Relaxed structures: R-3m Sb(0001) on Im-3m Cr(111)

1 cell of Sb(0001) on 1 of Cr(111), with [2-1-10] along [10-1]; the film is strained by −3.6% and −3.6% in the plane and +5.0% along its normal. The learned potential PET-MAD placed the film on the substrate, for up to three pairs of terminations. DFT then relaxed up to 6 Å on each side of the interface, with the rest of the substrate held and the rest of the film rigid, and the same atoms of each slab alone.

The interface (Cr14Sb8), relaxed in r2SCAN+rVV10:
22
Lattice="4.173 0 0 -2.0865 3.6139 0 0 0 40.32" pbc="T T F"
Cr 2.087 1.205 7.343
Cr 0 0 8.195
Cr 0 2.409 9.047
Cr 2.087 1.205 9.898
Cr 0 0 10.75
Cr 0 2.409 11.602
Cr 2.087 1.205 12.454
Cr 0 0 13.301
Cr 0.001 2.409 14.149
Cr 2.088 1.204 14.998
Cr -2.086 3.613 15.845
Cr 0.001 2.409 16.674
Cr 2.087 1.205 17.537
Cr 4.172 0.001 18.363
Sb -0.002 2.411 19.5
Sb -2.084 3.613 21.358
Sb 2.107 1.191 23.428
Sb 0.012 2.401 25.09
Sb -2.074 3.605 27.466
Sb 2.098 1.194 29.042
Sb 0.006 2.403 31.49
Sb -2.08 3.606 33.069

The slab of Im-3m Cr(111) alone (Cr14), relaxed in r2SCAN+rVV10:
14
Lattice="4.173 0 0 -2.0865 3.6139 0 0 0 25.6" pbc="T T F"
Cr 2.087 1.205 7.263
Cr 0 0 8.115
Cr 0 2.409 8.967
Cr 2.087 1.205 9.819
Cr 0 0 10.671
Cr 0 2.409 11.522
Cr 2.087 1.205 12.374
Cr 0.001 0 13.22
Cr 0.001 2.409 14.083
Cr 2.088 1.204 14.922
Cr -2.086 3.613 15.766
Cr 0.001 2.409 16.701
Cr 2.085 1.205 17.401
Cr 4.17 0.002 18.325

The strained slab of R-3m Sb(0001) alone (Sb8), relaxed in r2SCAN+rVV10:
8
Lattice="4.173 0 0 -2.0865 3.6139 0 0 0 26.88" pbc="T T F"
Sb 0.011 2.406 6.653
Sb -2.074 3.611 8.233
Sb 2.1 1.2 10.677
Sb 0.012 2.404 12.248
Sb -2.074 3.608 14.624
Sb 2.098 1.197 16.2
Sb 0.006 2.406 18.647
Sb -2.08 3.609 20.227
